Relaxed structures from a DFT study of an O vacancy near the interface of Al2O3 on As-terminated In0.5Ga0.5As(001)

They can include metastable forms and reference structures, such as a clean host or a free molecule. Learned potentials proposed many of the starting structures, and made any amorphous part.

A reaction's end (Al58As56Ga24H6In24O80, charge +2), relaxed in r2SCAN:
248
Lattice="11.849 0 0 0 11.7451 0 -0.5169 -0.4714 31.2563" pbc="T T T"
As 7.967 2.127 0.178
As 4.135 4.739 0.169
As 0.603 6.549 0.234
As 8.292 7.837 0.195
As 0.913 0.718 0.273
As 10.625 4.846 0.305
H 5.218 5.786 0.377
As 9.724 9.835 0.59
As 3.735 9.538 0.927
In 6.2 8.909 1.422
In -0.023 2.84 1.538
In 5.707 2.988 1.582
Ga 8.588 0.123 1.713
Ga 2.47 5.79 1.666
Ga 9.089 5.973 1.831
In 11.749 8.602 1.785
Ga 2.553 11.638 1.843
As 3.878 7.641 2.64
As 4.144 1.416 3.039
As 7.383 4.493 2.989
As 10.08 1.539 3.087
As 1.432 4.248 3.236
As 7.371 10.323 3.245
As 1.256 10.215 3.335
As 10.175 7.366 3.467
Ga 2.856 2.864 4.632
Ga 8.673 2.944 4.578
Ga 2.729 8.783 4.64
In 5.669 -0.003 4.655
In 11.528 0.055 4.698
In 5.909 5.8 4.689
In 11.725 5.723 4.763
Ga 8.751 8.863 4.758
As 1.449 1.422 6.09
As 7.324 1.463 6.063
As 10.023 4.32 6.142
As 4.174 4.401 6.06
As 1.466 7.27 6.131
As 7.331 7.392 6.149
As 4.119 10.22 6.102
As 10.069 10.29 6.226
Ga 2.766 -0.066 7.597
Ga 8.663 0.006 7.615
In 5.764 2.911 7.602
In 11.677 2.862 7.6
Ga 2.8 5.821 7.601
Ga 8.687 5.83 7.61
In 11.7 8.748 7.623
In 5.7 8.802 7.656
As 4.151 1.41 9.042
As 1.422 4.357 9.04
As 10.069 1.408 9.061
As 7.331 4.378 9.086
As 4.144 7.252 9.069
As 10.056 7.291 9.064
As 1.432 10.22 9.089
As 7.329 10.269 9.077
Ga 2.776 2.872 10.515
Ga 8.721 2.882 10.521
In 11.625 5.773 10.542
Ga 2.773 8.692 10.543
In 11.651 -0.07 10.555
In 5.745 -0.039 10.593
In 5.697 5.797 10.596
Ga 8.69 8.779 10.553
As 1.389 1.445 11.976
As 7.371 1.462 12.017
As 10.079 4.264 12.033
As 1.372 7.229 11.992
As 7.311 7.287 11.996
As 4.186 10.117 11.973
As 10.076 10.217 12.036
As 4.125 4.278 12.05
Ga 2.784 -0.112 13.294
Ga 8.65 5.755 13.398
Ga 8.755 0.018 13.495
Ga 2.667 5.705 13.478
In -0.194 8.696 13.507
In -0.174 2.833 13.604
In 5.79 2.874 13.57
In 5.747 8.689 13.594
As 4.138 1.261 14.787
As 1.429 10.285 14.807
As 4.011 7.14 14.919
As 9.973 7.168 14.858
As 7.41 10.296 14.903
As 7.325 4.447 15.049
As 10.126 1.373 15.147
As 1.384 4.28 15.14
Ga 8.78 8.785 16.315
Ga 2.836 8.871 16.264
In 5.606 -0.202 16.386
Ga 2.765 2.522 16.404
Ga 8.715 2.974 16.49
In 11.496 5.795 16.49
In -0.09 -0.217 16.617
In 5.487 5.696 16.563
As 6.578 7.921 17.529
As 0.743 7.984 17.491
H 8.401 0.353 17.724
As 4.547 3.496 17.749
As 2.13 0.577 17.801
As 7.295 1.394 17.754
As 10.632 9.475 17.918
As 4.645 9.585 17.866
As 9.935 4.562 18.254
H 1.082 7.713 18.943
Al 3.015 3.999 19.44
O 9.623 -0.192 19.698
O 1.418 4.702 19.797
O 0.01 2.033 19.916
Al -0.182 3.836 19.889
Al 8.367 5.704 19.949
Al 6.89 7.965 19.925
Al 1.57 1.101 20.091
O 6.925 9.716 20.122
Al 7.451 1.798 20.179
O 4.512 0.392 20.347
Al 10.391 1.152 20.384
O 9.113 2.394 20.493
O 3.874 5.211 20.49
O 8.644 7.496 20.458
Al 8.341 10.723 20.454
O 2.752 2.542 20.685
O 6.094 2.834 20.73
Al 5.595 5.722 20.731
Al 5.633 10.886 20.653
Al 4.499 2.008 20.781
O 7.154 0.218 20.965
O 5.445 7.505 21.003
Al 2.193 5.88 21.072
O 1.1 -0.053 21.324
O 2.613 7.572 21.418
O 8.735 4.942 21.55
O 11.149 3.846 21.628
Al 9.782 8.248 21.71
O 0.451 6.27 21.752
O -0.327 8.819 21.812
O 9.144 9.932 21.843
Al 9.355 3.336 22.034
Al 4.147 8.305 21.998
O 4.753 10.039 22.023
O 10.49 0.851 22.187
Al 0.635 10.357 22.311
O 6.257 5.156 22.392
Al 1.042 7.803 22.448
O 4.441 2.655 22.536
Al 6.2 3.35 22.497
H 7.235 8.443 22.485
O 2.264 4.912 22.577
O 7.813 2.542 22.66
Al 0.402 4.778 22.749
Al 2.785 3.281 22.755
H 6.778 8.891 22.85
Al 7.948 5.821 22.88
O 9.158 7.169 23.03
O 1.904 9.407 23.043
Al 9.781 11.109 22.98
Al -0.368 1.935 23.216
O 1.116 2.88 23.218
Al 4.784 10.99 23.588
O 5.911 0.757 23.745
O 10.131 2.957 23.732
O 4.083 7.742 23.731
O 11.314 10.668 23.715
O 8.497 -0.064 23.999
Al 7.521 1.431 23.996
O 3.537 0.523 24.148
O 1.138 7.413 24.215
O 6.11 3.222 24.347
O 8.376 4.799 24.323
Al 4.668 1.946 24.437
O -0.328 5.135 24.392
O 6.111 10.027 24.396
O 7.014 6.769 24.516
Al 2.535 8.617 24.593
O 0.301 1.211 24.684
O 3.186 3.221 24.651
Al 8.759 7.529 24.748
O 8.957 9.215 24.83
Al 9.996 4.305 24.921
Al 5.28 7.145 24.866
O 3.76 9.973 24.873
Al 7.732 10.365 24.966
Al 6.672 4.801 25.061
Al 1.585 2.335 25.25
Al -0.088 -0.365 25.262
O 4.973 5.456 25.313
Al 0.689 6.202 25.427
Al 3.008 -0.327 25.7
O 7.942 1.659 25.766
Al 3.509 4.578 25.822
O 1.351 10.636 25.901
O 2.336 5.825 25.994
O 9.717 6.765 25.966
Al 5.307 9.863 26.014
O 4.969 1.904 26.258
O 0.931 3.477 26.346
O 10.497 0.175 26.434
O 2.466 1.227 26.364
O 5.293 8.108 26.372
O 2.27 8.378 26.39
O 9.859 3.469 26.473
Al 9.537 1.703 26.6
O 7.057 10.314 26.605
Al 6.585 2.39 26.653
O 6.831 4.16 26.703
O 4.337 11.01 26.995
O 0.264 6.696 27.17
Al 10.354 7.691 27.324
O 11.169 9.285 27.267
O 3.536 3.778 27.443
Al 1.167 9.499 27.378
Al 3.561 1.964 27.547
Al 2.204 6.925 27.52
Al 10.739 10.91 27.932
Al 1.118 3.541 28.059
Al 5.209 7.599 28.085
O 8.562 8.407 28.125
Al 7.776 9.988 28.176
O 6.925 1.976 28.318
Al 9.707 3.713 28.318
Al 6.761 4.849 28.312
O 3.876 6.468 28.252
O 9.412 1.923 28.386
O 6.622 6.601 28.449
O 0.588 11.086 28.411
O 9.115 11.112 28.608
O 1.924 2.063 28.729
O 11.368 4.127 28.67
O 1.762 5.205 28.685
Al 4.794 11.139 28.738
O 8.453 4.899 28.762
O 1.82 8.4 28.751
O 4.502 1.262 28.924
Al 3.637 4.816 28.947
O 10.264 6.769 28.859
Al -0.03 5.852 28.959
Al 8.439 6.832 29.048
O 4.722 9.066 28.951
Al 8.032 0.786 29.136
O 6.62 11.075 29.051
O 5.456 4.059 29.187
Al 1.64 0.403 29.445
O 3.07 10.953 29.476
Al 5.74 2.317 29.617
Al 3.085 9.17 29.712
H 9.604 9.571 30.409

A reaction's end (Al58As56Ga24H6In24O80, charge +2), relaxed in r2SCAN:
248
Lattice="11.849 0 0 0 11.7451 0 -0.5169 -0.4714 31.2563" pbc="T T T"
As 0.942 0.711 0.197
As 4.129 4.662 0.173
As 8.113 7.711 0.245
As 7.951 2.061 0.287
As 10.623 4.749 0.378
H 5.239 5.672 0.419
As 0.645 6.428 0.518
As 3.471 9.307 0.602
As 9.595 9.664 0.656
In 11.785 2.69 1.572
In 5.776 8.674 1.565
Ga 2.635 11.406 1.595
In 5.695 2.877 1.707
Ga 8.982 5.875 1.833
Ga 8.511 11.699 1.772
Ga 2.611 5.635 1.904
In 11.666 8.541 1.906
As 4.078 1.232 3.02
As 10.074 1.324 3.129
As 7.365 4.361 3.115
As 4.164 7.125 3.177
As 7.24 10.108 3.224
As 1.398 4.044 3.304
As 1.38 10.069 3.299
As 10.104 7.201 3.513
Ga 8.663 2.766 4.58
In 5.628 11.589 4.648
Ga 2.819 2.644 4.685
In 5.685 5.647 4.696
Ga 2.783 8.565 4.673
In 11.566 11.537 4.678
In 11.692 5.568 4.78
Ga 8.626 8.667 4.776
As 1.396 1.209 6.141
As 7.299 1.285 6.084
As 4.143 4.124 6.171
As 9.996 4.152 6.168
As 1.429 7.107 6.171
As 7.259 7.143 6.177
As 4.099 10.07 6.15
As 10.014 10.095 6.212
In 5.732 2.68 7.649
In 11.639 2.687 7.599
Ga 2.76 5.613 7.602
Ga 8.64 5.66 7.61
In 5.681 8.611 7.649
In 11.637 8.567 7.621
Ga 2.727 11.491 7.631
Ga 8.636 11.571 7.601
As 4.111 1.205 9.109
As 10.026 1.239 9.077
As 1.374 4.173 9.074
As 7.296 4.19 9.112
As 4.094 7.083 9.08
As 10.012 7.108 9.096
As 1.377 10.028 9.118
As 7.296 10.091 9.092
Ga 2.732 2.695 10.522
Ga 8.681 2.709 10.526
In 11.59 5.601 10.547
Ga 8.65 8.608 10.542
In 11.611 11.513 10.547
In 5.656 5.627 10.572
Ga 2.73 8.512 10.552
In 5.702 11.497 10.609
As 1.347 1.272 12.004
As 7.326 1.278 12.031
As 1.334 7.052 12.027
As 7.254 7.129 12.002
As 4.127 9.942 12.025
As 10.035 10.052 12.042
As 4.069 4.129 12.059
As 10.035 4.103 12.059
Ga 2.729 11.475 13.329
Ga 8.615 5.622 13.372
Ga 8.704 -0.168 13.476
In 5.721 2.703 13.524
Ga 2.632 5.545 13.498
In -0.224 8.554 13.493
In -0.205 2.682 13.595
In 5.7 8.515 13.602
As 4.098 1.116 14.824
As 9.928 7.039 14.857
As 1.365 10.133 14.862
As 7.365 10.126 14.931
As 7.243 4.316 15.007
As 3.957 6.986 14.979
As 10.092 1.198 15.124
As 1.345 4.12 15.178
Ga 8.556 2.734 16.302
Ga 8.758 8.639 16.328
Ga 2.789 8.733 16.306
Ga 2.697 2.351 16.422
In 5.551 11.362 16.392
In 11.486 5.71 16.46
In 5.451 5.528 16.57
In -0.168 11.389 16.659
As 6.545 7.766 17.584
As 0.682 7.876 17.561
H 8.377 0.214 17.713
As 7.265 1.242 17.742
As 2.028 0.467 17.843
As 4.48 3.355 17.839
As 4.592 9.439 17.929
As 10.553 9.336 17.997
As 9.846 4.538 18.233
H 0.999 7.55 19.008
Al 2.836 4.011 19.35
O 9.631 -0.104 19.718
O 1.28 4.781 19.692
H 6.829 5.603 19.773
Al -0.29 3.893 19.857
Al 8.682 5.812 19.933
Al 6.918 8.112 19.919
O -0.042 2.119 19.984
Al 1.508 1.163 20.076
Al 7.49 1.805 20.118
O 6.963 9.825 20.116
O 4.533 0.449 20.239
O 3.692 5.291 20.364
Al 10.396 1.183 20.509
Al 4.457 2.11 20.5
O 9.111 2.455 20.539
O 8.612 7.528 20.526
Al 8.378 10.821 20.52
O 2.652 2.589 20.562
O 6.128 2.818 20.636
Al 5.33 5.798 20.623
Al 5.666 11.001 20.657
O 7.175 0.293 21.012
Al 2.058 5.962 20.956
O 5.523 7.524 20.985
O 1.125 0.035 21.33
O 2.67 7.604 21.378
O 11.019 4.094 21.576
O 8.564 5.094 21.634
O 0.375 6.53 21.585
Al 9.934 8.39 21.637
H 7.028 4.966 21.703
O -0.239 9.032 21.821
O 9.158 9.974 21.865
Al 4.188 8.393 21.963
O 4.81 10.105 21.991
Al 9.308 3.411 22.052
O 6.106 5.037 22.108
O 10.478 0.848 22.279
O 4.343 2.715 22.342
Al 6.076 3.197 22.414
O 1.971 4.845 22.401
Al 1.131 7.966 22.382
Al 0.711 10.52 22.395
Al 0.187 5.113 22.617
O 7.784 2.68 22.676
Al 2.688 3.271 22.675
O 9.548 7.323 23.049
O 1.992 9.49 23.027
Al 8.238 6.136 23.066
Al 9.772 10.985 23.209
O 1.218 2.534 23.29
Al 11.42 1.895 23.369
Al 4.829 11.061 23.569
O 5.895 0.885 23.659
O 10.118 3.077 23.682
O 4.203 7.794 23.656
O 11.45 10.857 23.813
O 8.498 0.149 23.996
Al 7.483 1.576 24.026
O 3.559 0.571 24.103
O 7.22 7.235 24.102
O 1.299 7.362 24.059
O 6.058 3.251 24.254
O -0.38 5.256 24.313
O 8.369 4.95 24.41
O 6.198 10.162 24.374
Al 4.619 2.006 24.456
O 9.137 9.621 24.528
O 3.255 3.379 24.562
Al 2.648 8.633 24.554
Al 5.503 7.284 24.732
Al 8.957 7.926 24.671
O 3.829 10.028 24.831
O 0.003 1.477 25.036
Al 10.033 4.333 24.951
Al 7.772 10.594 24.992
Al 6.724 4.629 25.114
Al 1.552 2.479 25.199
O 5.218 5.576 25.192
Al 0.88 6.146 25.308
Al -0.098 -0.212 25.429
Al 3.056 -0.238 25.666
O 7.892 1.728 25.823
Al 3.677 4.696 25.768
O 2.55 5.976 25.897
O 1.399 10.797 25.911
O 9.617 7.08 25.978
Al 5.376 9.926 25.991
O 2.5 1.384 26.248
O 4.976 2.021 26.248
O 1.007 3.787 26.212
O 5.418 8.158 26.269
O 2.299 8.502 26.304
O 10.331 0.097 26.49
O 9.884 3.496 26.481
Al 9.531 1.718 26.644
O 7.17 10.314 26.607
Al 6.566 2.354 26.833
O 6.832 4.117 26.756
O 0.354 6.78 26.874
O 4.455 11.182 26.864
Al 10.655 7.611 27.275
O 11.194 9.314 27.265
Al 1.19 9.617 27.333
O 3.566 3.923 27.406
Al 3.523 2.102 27.534
Al 2.198 7.041 27.465
Al 1.142 3.727 27.959
Al 5.261 7.671 28.014
Al 10.668 10.882 28.014
O 3.889 6.579 28.212
Al 6.793 4.897 28.35
Al 7.739 10.059 28.283
O 0.52 11.204 28.335
O 9.403 1.971 28.408
Al 9.733 3.741 28.386
O 6.639 6.633 28.378
O 8.463 8.507 28.374
O 6.93 2.078 28.489
O 1.892 2.194 28.59
O 1.817 8.499 28.64
Al 4.787 11.276 28.64
O -0.444 4.152 28.681
O 1.73 5.362 28.673
O 4.747 9.21 28.736
O 9.089 11.159 28.745
O 8.501 4.967 28.751
O 10.405 6.797 28.843
O 4.489 1.398 28.882
Al 3.666 4.945 28.957
O 6.58 11.217 29.01
Al 8.485 6.9 29.1
O 5.453 4.16 29.21
O 3.02 11.084 29.18
Al 8.021 0.836 29.262
Al 1.596 0.512 29.35
Al -0.03 5.771 29.373
Al 3.109 9.315 29.574
Al 5.671 2.417 29.752
H 9.52 9.412 30.491

A reaction's end (Al58As56Ga24H6In24O80, charge +2), relaxed in r2SCAN:
248
Lattice="11.849 0 0 0 11.7451 0 -0.5169 -0.4714 31.2563" pbc="T T T"
As 0.907 0.693 0.22
As 4.129 4.682 0.221
As 7.963 2.054 0.28
As 8.112 7.724 0.26
As 10.627 4.788 0.412
H 5.242 5.693 0.446
As 0.649 6.459 0.537
As 3.45 9.306 0.63
As 9.598 9.675 0.654
In 11.786 2.709 1.569
In 5.774 8.691 1.56
Ga 2.627 11.418 1.603
In 5.707 2.887 1.704
Ga 8.518 11.713 1.767
Ga 2.608 5.671 1.924
Ga 8.987 5.897 1.859
In 11.671 8.57 1.911
As 4.083 1.25 3.011
As 10.078 1.344 3.125
As 7.373 4.374 3.115
As 4.174 7.151 3.186
As 7.242 10.128 3.215
As 1.402 4.061 3.303
As 1.385 10.088 3.312
As 10.112 7.234 3.523
Ga 8.675 2.786 4.574
In 5.638 11.615 4.637
Ga 2.831 2.666 4.672
In 5.699 5.671 4.687
Ga 2.796 8.59 4.675
In 11.575 11.568 4.671
In 11.703 5.591 4.771
Ga 8.632 8.701 4.769
As 1.411 1.236 6.128
As 7.309 1.31 6.073
As 4.114 10.099 6.143
As 4.154 4.149 6.152
As 10.008 4.177 6.158
As 1.441 7.129 6.161
As 7.271 7.171 6.163
As 10.025 10.127 6.2
In 5.747 2.717 7.625
In 11.659 2.717 7.578
Ga 2.781 5.639 7.58
Ga 8.658 5.695 7.589
In 5.701 8.643 7.632
In 11.651 8.599 7.597
Ga 2.744 11.524 7.614
Ga 8.654 11.603 7.583
As 1.4 4.2 9.049
As 4.127 1.248 9.082
As 10.047 1.27 9.055
As 7.312 4.228 9.084
As 4.115 7.111 9.053
As 10.03 7.146 9.072
As 1.392 10.06 9.092
As 7.322 10.122 9.07
Ga 2.755 2.731 10.501
Ga 8.702 2.752 10.484
In 11.618 5.638 10.5
In 5.688 5.675 10.548
Ga 2.75 8.546 10.511
Ga 8.68 8.65 10.522
In 11.636 11.548 10.524
In 5.738 11.555 10.562
As 4.155 9.998 11.948
As 1.368 1.312 11.981
As 7.363 1.323 11.997
As 10.06 4.144 12.002
As 4.107 4.169 12.028
As 1.353 7.089 11.982
As 7.29 7.171 11.981
As 10.059 10.1 12.027
Ga 8.669 5.661 13.334
Ga 2.763 11.501 13.273
Ga 2.662 5.588 13.438
Ga 8.742 -0.101 13.461
In -0.22 2.712 13.547
In 5.765 2.749 13.487
In -0.2 8.582 13.456
In 5.745 8.624 13.526
As 4.153 1.134 14.759
As 9.956 7.08 14.836
As 1.401 10.161 14.798
As 3.982 7.102 14.854
As 7.406 10.2 14.908
As 7.361 4.3 14.966
As 10.11 1.257 15.14
As 1.332 4.171 15.091
Ga 2.632 2.334 16.245
In 5.668 5.782 16.3
Ga 8.814 8.716 16.297
Ga 2.837 8.796 16.259
Ga 8.675 2.824 16.437
In 11.512 5.747 16.439
In 5.611 11.442 16.388
In -0.122 11.411 16.592
As 4.225 3.826 17.433
As 0.742 7.907 17.512
As 6.608 7.885 17.555
As 2.093 0.474 17.747
As 7.266 1.357 17.823
H 8.353 0.304 17.852
As 4.63 9.506 17.89
H 5.198 2.836 18.038
As 10.621 9.38 17.95
As 9.954 4.527 18.241
H 1.056 7.586 18.961
Al 2.98 3.991 19.432
O 9.69 -0.144 19.73
O 1.406 4.731 19.748
H 6.832 5.571 19.81
O 0.025 2.065 19.943
Al -0.177 3.841 19.881
Al 6.935 8.084 19.908
Al 1.566 1.095 20.001
Al 8.689 5.732 19.966
O 6.99 9.802 20.123
Al 7.461 1.855 20.26
O 4.557 0.384 20.358
O 2.807 2.482 20.395
O 8.618 7.485 20.443
Al 10.443 1.159 20.514
O 9.146 2.425 20.535
O 3.835 5.197 20.505
Al 8.408 10.811 20.51
O 6.016 2.857 20.717
Al 5.711 10.94 20.721
Al 4.443 1.967 20.876
Al 5.468 5.754 20.861
O 7.198 0.275 21.032
Al 2.141 5.904 21.024
O 5.563 7.522 21.013
O 1.146 -0.04 21.251
O 2.699 7.564 21.386
O 11.14 3.968 21.607
O 8.702 5.023 21.595
O 0.418 6.464 21.581
Al 9.858 8.304 21.662
O -0.289 8.952 21.822
O 9.145 9.929 21.852
Al 9.34 3.396 22.047
Al 4.207 8.353 21.998
O 4.831 10.056 22.037
O 10.523 0.845 22.288
Al 0.676 10.478 22.349
O 6.231 5.193 22.373
Al 1.12 7.931 22.364
O 4.324 2.754 22.517
Al 6.139 3.391 22.486
O 2.008 4.85 22.503
O 7.773 2.628 22.625
Al 0.196 5.084 22.647
Al 7.92 5.974 22.94
Al 2.723 3.367 23.007
O 9.328 7.208 22.976
O 1.969 9.466 22.998
Al 9.749 10.891 23.224
Al 11.414 1.925 23.387
O 1.245 2.527 23.4
Al 4.817 11.023 23.612
O 5.89 0.829 23.69
O 10.097 3.087 23.702
O 4.156 7.755 23.691
O 11.43 10.784 23.796
O 8.489 0.081 23.999
Al 7.483 1.533 24.005
O 1.267 7.365 24.059
O 3.558 0.557 24.154
O 7.116 7.164 24.178
O 6.093 3.211 24.31
O -0.384 5.243 24.333
O 8.298 4.917 24.396
O 6.173 10.11 24.406
Al 4.654 1.97 24.506
O 9.09 9.5 24.503
Al 8.846 7.777 24.617
Al 2.608 8.625 24.557
O 3.267 3.363 24.728
Al 5.432 7.235 24.79
O 3.8 10 24.849
Al 9.965 4.385 24.948
O -0.05 1.418 25.047
Al 7.764 10.515 24.997
Al 6.694 4.635 25.164
Al 1.487 2.392 25.318
O 5.158 5.536 25.297
Al 0.824 6.193 25.322
Al -0.136 -0.284 25.409
Al 3.04 -0.279 25.702
O 7.9 1.699 25.805
Al 3.645 4.688 25.902
O 2.467 5.922 25.942
O 9.602 6.991 25.936
O 1.371 10.752 25.908
Al 5.367 9.887 26.022
O 2.48 1.315 26.327
O 4.973 1.979 26.299
O 0.958 3.683 26.318
O 5.364 8.129 26.319
O 2.262 8.455 26.311
O 10.301 0.044 26.48
O 9.855 3.5 26.469
Al 9.543 1.698 26.608
O 7.164 10.271 26.621
Al 6.582 2.324 26.828
O 6.825 4.09 26.796
O 0.3 6.774 26.902
O 4.44 11.131 26.897
Al 10.57 7.588 27.272
O 11.159 9.283 27.257
Al 1.154 9.57 27.335
O 3.54 3.879 27.501
Al 2.145 6.999 27.5
Al 3.514 2.056 27.595
Al 1.11 3.676 28.045
Al 10.651 10.851 28.007
Al 5.222 7.635 28.055
O 3.855 6.531 28.236
Al 9.709 3.717 28.347
O 8.483 8.454 28.335
Al 7.74 10.011 28.288
O 0.5 11.162 28.346
O 9.403 1.938 28.377
Al 6.773 4.868 28.388
O 6.61 6.605 28.424
O 6.929 2.022 28.483
O 1.883 2.151 28.663
O 11.365 4.114 28.736
O 1.687 5.336 28.717
O 1.788 8.468 28.655
Al 4.777 11.224 28.675
O 8.482 4.932 28.779
O 4.716 9.17 28.787
O 9.084 11.116 28.758
O 4.488 1.346 28.93
O 10.368 6.764 28.854
Al 3.641 4.915 29.027
O 6.577 11.157 29.029
Al 8.47 6.866 29.123
O 2.998 11.052 29.203
Al 8.026 0.797 29.254
O 5.452 4.113 29.258
Al 1.57 0.465 29.377
Al -0.076 5.746 29.398
Al 3.071 9.287 29.596
Al 5.691 2.368 29.757
H 9.525 9.409 30.487

A reaction's end (Al58As56Ga24H6In24O80, charge +2), relaxed in r2SCAN:
248
Lattice="11.849 0 0 0 11.7451 0 -0.5169 -0.4714 31.2563" pbc="T T T"
As 0.93 0.729 0.22
As 4.139 4.702 0.206
As 7.953 2.063 0.259
As 8.127 7.746 0.253
As 10.662 4.839 0.407
H 5.251 5.723 0.397
As 0.686 6.505 0.517
As 3.472 9.347 0.625
As 9.611 9.704 0.643
In 11.814 2.752 1.561
In 5.799 8.724 1.55
Ga 2.655 11.463 1.598
In 5.726 2.936 1.697
Ga 8.53 0.002 1.759
Ga 2.636 5.709 1.916
Ga 9.013 5.942 1.859
In 11.698 8.617 1.895
As 4.109 1.299 3.018
As 10.095 1.387 3.115
As 7.397 4.417 3.116
As 4.196 7.194 3.185
As 7.26 10.168 3.216
As 1.424 4.109 3.303
As 1.408 10.135 3.311
As 10.142 7.285 3.519
Ga 8.701 2.832 4.576
In 5.665 11.664 4.64
Ga 2.858 2.722 4.677
In 5.725 5.719 4.691
Ga 2.82 8.639 4.676
In 11.597 11.623 4.669
In 11.73 5.644 4.774
Ga 8.66 8.752 4.769
As 1.43 1.298 6.133
As 7.334 1.361 6.084
As 4.177 4.207 6.171
As 10.033 4.231 6.164
As 1.465 7.184 6.172
As 7.297 7.225 6.168
As 4.138 10.152 6.151
As 10.048 10.184 6.208
Ga 8.679 -0.084 7.6
In 5.777 2.773 7.639
In 11.69 2.785 7.594
Ga 2.805 5.703 7.602
Ga 8.685 5.753 7.595
In 5.731 8.701 7.642
In 11.678 8.66 7.607
Ga 2.766 11.587 7.614
As 4.145 1.306 9.095
As 10.081 1.333 9.07
As 1.414 4.278 9.085
As 7.345 4.288 9.098
As 4.142 7.18 9.078
As 10.052 7.209 9.085
As 1.418 10.13 9.103
As 7.344 10.182 9.096
In 11.663 -0.137 10.545
Ga 2.785 2.802 10.515
Ga 8.744 2.82 10.501
In 11.632 5.724 10.545
Ga 2.779 8.631 10.529
Ga 8.709 8.71 10.546
In 5.739 -0.141 10.584
In 5.719 5.733 10.562
As 1.399 1.379 12.001
As 7.376 1.39 11.983
As 4.131 4.239 12.049
As 1.366 7.21 12.013
As 7.314 7.232 12.007
As 4.173 10.055 12.014
As 10.078 4.22 12.051
As 10.091 10.16 12.059
Ga 2.788 -0.151 13.32
Ga 8.734 -0.04 13.447
Ga 2.688 5.7 13.427
Ga 8.67 5.733 13.391
In 5.829 2.838 13.493
In -0.155 8.697 13.546
In -0.161 2.796 13.574
In 5.767 8.647 13.584
As 4.269 1.171 14.777
As 4.003 7.13 14.926
As 10.009 7.127 14.882
As 7.436 10.241 14.925
As 1.454 10.301 14.922
As 7.304 4.424 15.037
As 10.06 1.37 15.083
As 1.419 4.284 15.081
Ga 2.966 2.636 16.166
Ga 2.861 8.827 16.312
Ga 8.842 8.762 16.317
Ga 8.621 2.901 16.428
In 5.492 5.691 16.518
In 11.554 5.777 16.502
In 5.684 11.473 16.454
In -0.263 -0.215 16.556
As 0.76 7.97 17.547
As 6.606 7.878 17.564
As 1.681 1.21 17.737
H 8.447 0.367 17.802
As 7.316 1.374 17.827
As 4.519 3.567 17.881
As 4.676 9.51 17.929
As 10.655 9.464 17.986
As 9.938 4.516 18.239
Al 2.355 3.304 18.899
H 1.083 7.685 19
H 4.027 4.885 19.49
O 1.348 4.579 19.658
O 9.634 -0.186 19.756
H 6.881 5.633 19.818
Al -0.274 3.751 19.913
Al 6.953 8.122 19.916
Al 8.703 5.742 19.978
O -0.028 1.974 20.14
O 6.957 9.834 20.133
O 4.597 0.509 20.218
Al 1.523 1.02 20.172
Al 7.472 1.856 20.251
O 3.962 5.318 20.41
O 8.641 7.502 20.438
Al 10.378 1.081 20.591
Al 4.472 2.156 20.59
O 2.66 2.418 20.565
O 9.155 2.399 20.568
Al 8.359 10.806 20.581
O 6.12 2.953 20.666
Al 5.655 11.004 20.672
Al 2.156 5.784 20.877
Al 5.588 5.816 20.914
O 7.167 0.297 21.059
O 5.618 7.57 21.058
O 1.127 -0.224 21.264
O 2.718 7.475 21.325
O 0.451 6.374 21.488
O 11.095 3.961 21.626
O 8.694 5.018 21.595
Al 9.844 8.277 21.687
O -0.293 8.847 21.843
O 9.137 9.901 21.886
Al 4.173 8.36 21.967
O 4.758 10.099 21.974
Al 9.32 3.393 22.069
O 10.493 0.733 22.346
Al 1.154 7.811 22.31
O 4.389 2.754 22.374
O 2.056 4.767 22.376
O 6.257 5.192 22.416
Al 0.648 10.343 22.398
Al 6.14 3.369 22.459
O 7.768 2.606 22.642
Al 0.255 5.028 22.61
Al 2.722 3.218 22.773
Al 7.937 5.951 22.966
O 9.32 7.185 22.995
O 1.987 9.354 22.969
O 1.215 2.491 23.307
Al 9.743 10.855 23.269
Al 11.398 1.874 23.375
Al 4.792 11.003 23.581
O 5.877 0.784 23.723
O 10.082 3.019 23.706
O 4.165 7.735 23.658
O 11.428 10.688 23.838
O 8.457 0.04 24.008
Al 7.466 1.503 24.007
O 1.293 7.245 24.01
O 3.528 0.537 24.106
O 7.124 7.123 24.212
O 6.075 3.18 24.291
O -0.37 5.179 24.289
O 8.314 4.872 24.391
O 6.138 10.042 24.362
Al 4.639 1.943 24.476
Al 2.614 8.548 24.529
O 9.068 9.469 24.531
O 3.245 3.306 24.601
Al 8.841 7.747 24.641
Al 5.425 7.199 24.771
O 3.769 9.976 24.82
Al 9.981 4.336 24.929
O -0.004 1.383 25.014
Al 7.714 10.47 24.973
Al 6.69 4.605 25.135
Al 1.527 2.393 25.226
O 5.149 5.496 25.257
Al 0.847 6.09 25.301
Al -0.123 -0.3 25.417
Al 3.025 -0.294 25.671
O 7.889 1.681 25.802
Al 3.636 4.621 25.813
O 2.502 5.896 25.916
O 9.608 6.944 25.939
O 1.375 10.739 25.927
Al 5.325 9.851 25.989
O 0.981 3.692 26.237
O 2.478 1.312 26.278
O 4.955 1.969 26.273
O 5.33 8.094 26.297
O 2.238 8.421 26.277
O 10.31 0.038 26.471
O 9.866 3.465 26.458
Al 9.521 1.672 26.61
O 7.112 10.244 26.598
Al 6.563 2.312 26.807
O 6.822 4.075 26.774
O 0.317 6.713 26.869
O 4.42 11.113 26.865
Al 10.609 7.538 27.242
O 11.157 9.245 27.236
Al 1.152 9.543 27.322
O 3.527 3.855 27.445
Al 2.156 6.97 27.465
Al 3.5 2.036 27.557
Al 1.107 3.66 27.98
Al 5.216 7.614 28.039
Al 10.63 10.812 27.987
O 3.848 6.517 28.229
Al 9.702 3.702 28.327
O 8.442 8.45 28.34
Al 7.703 10.001 28.264
O 9.383 1.926 28.376
Al 6.766 4.847 28.367
O 6.603 6.584 28.414
O 0.471 11.125 28.354
O 6.909 2.009 28.463
O 1.86 2.13 28.611
O 1.792 8.439 28.631
Al 4.759 11.211 28.643
O 11.365 4.093 28.696
O 1.689 5.299 28.689
O 9.057 11.103 28.72
O 8.476 4.913 28.767
O 10.371 6.746 28.831
O 4.71 9.156 28.761
O 4.465 1.331 28.904
Al 3.63 4.89 28.98
O 6.555 11.156 29.012
Al 8.464 6.856 29.099
Al 8.007 0.786 29.233
O 5.431 4.092 29.222
O 2.979 11.032 29.166
Al 1.553 0.45 29.346
Al -0.076 5.716 29.383
Al 3.067 9.27 29.574
Al 5.669 2.35 29.731
H 9.527 9.438 30.473
